Relaxed structures: HfNBr on SnSe2

In the stack, the two sheets are strained by up to about 3% to share a cell.

The stack (Br26Hf26N26Se24Sn12), relaxed in r2SCAN+rVV10:
114
Lattice="13.1115 0 0 6.5557 11.3549 0 0 0 27.2576" pbc="T T F"
Se 8.74 0 6.987
Se 5.463 1.892 6.988
Se 12.018 1.893 6.986
Se 2.186 3.785 6.987
Se 8.741 3.785 6.988
Se 5.463 5.678 6.989
Se 12.02 5.679 6.987
Se 8.741 7.57 6.988
Se 15.296 7.571 6.988
Se 5.462 9.461 6.987
Se 12.019 9.461 6.987
Se 8.743 11.354 6.986
Sn 0 -0.001 8.577
Sn 6.556 -0.001 8.582
Sn 3.279 1.892 8.579
Sn 9.833 1.893 8.578
Sn 6.556 3.785 8.583
Sn 13.111 3.786 8.577
Sn 3.277 5.678 8.582
Sn 9.834 5.679 8.582
Sn 6.555 7.569 8.581
Sn 13.111 7.57 8.581
Sn 9.835 9.462 8.58
Sn 16.388 9.461 8.579
Se 10.922 0.005 10.166
Se 1.095 1.888 10.163
Se 7.648 1.896 10.176
Se 4.373 3.782 10.176
Se 10.931 3.79 10.169
Se 7.648 5.678 10.178
Se 14.21 5.677 10.174
Se 10.927 7.569 10.178
Se 17.479 7.571 10.176
Se 7.643 9.458 10.17
Se 14.202 9.465 10.178
Se 10.925 11.35 10.175
Br 7.876 0.457 13.744
Br 4.344 1.34 13.745
Br 6.864 3.954 13.74
Br 3.333 4.832 13.743
Br 12.911 5.702 13.746
Br 9.386 6.575 13.741
Br 5.861 7.448 13.743
Br 15.441 8.319 13.741
Br 11.909 9.198 13.74
Br 13.923 2.212 13.76
Br 10.392 3.076 13.752
Br 8.384 10.074 13.751
Br 17.965 10.938 13.757
Hf 2.328 0.753 15.715
Hf 11.909 1.626 15.716
Hf 8.379 2.499 15.713
Hf 4.849 3.373 15.712
Hf 14.43 4.246 15.714
Hf 10.9 5.12 15.714
Hf 7.37 5.993 15.712
Hf 16.951 6.866 15.712
Hf 13.421 7.74 15.713
Hf 9.892 8.614 15.713
Hf 6.362 9.487 15.714
Hf 15.943 10.36 15.714
Hf 12.413 11.233 15.713
N 0.311 0.17 16.136
N 9.891 1.043 16.136
N 6.362 1.917 16.134
N 2.832 2.791 16.135
N 12.412 3.665 16.136
N 8.882 4.538 16.135
N 5.353 5.411 16.134
N 14.934 6.285 16.135
N 11.404 7.158 16.134
N 7.875 8.031 16.134
N 17.455 8.903 16.135
N 13.926 9.777 16.135
N 10.397 10.652 16.135
N 2.327 0.752 17.854
N 11.909 1.626 17.855
N 8.379 2.499 17.854
N 4.849 3.372 17.854
N 14.43 4.246 17.854
N 10.9 5.12 17.854
N 7.37 5.993 17.853
N 16.951 6.866 17.853
N 13.421 7.74 17.854
N 9.892 8.614 17.854
N 6.361 9.487 17.854
N 15.943 10.36 17.854
N 12.413 11.234 17.854
Hf 0.31 0.17 18.276
Hf 9.891 1.043 18.276
Hf 6.362 1.917 18.275
Hf 2.832 2.791 18.275
Hf 12.413 3.664 18.276
Hf 8.883 4.538 18.275
Hf 5.353 5.411 18.275
Hf 14.934 6.284 18.275
Hf 11.404 7.158 18.275
Hf 7.874 8.031 18.275
Hf 17.456 8.904 18.275
Hf 13.926 9.778 18.275
Hf 10.396 10.651 18.275
Br 7.874 0.462 20.24
Br 4.344 1.335 20.24
Br 13.925 2.208 20.24
Br 10.396 3.082 20.24
Br 6.866 3.956 20.24
Br 3.336 4.828 20.24
Br 12.918 5.701 20.24
Br 9.388 6.575 20.24
Br 5.857 7.45 20.24
Br 15.438 8.322 20.24
Br 11.909 9.196 20.24
Br 8.379 10.068 20.24
Br 17.959 10.943 20.24
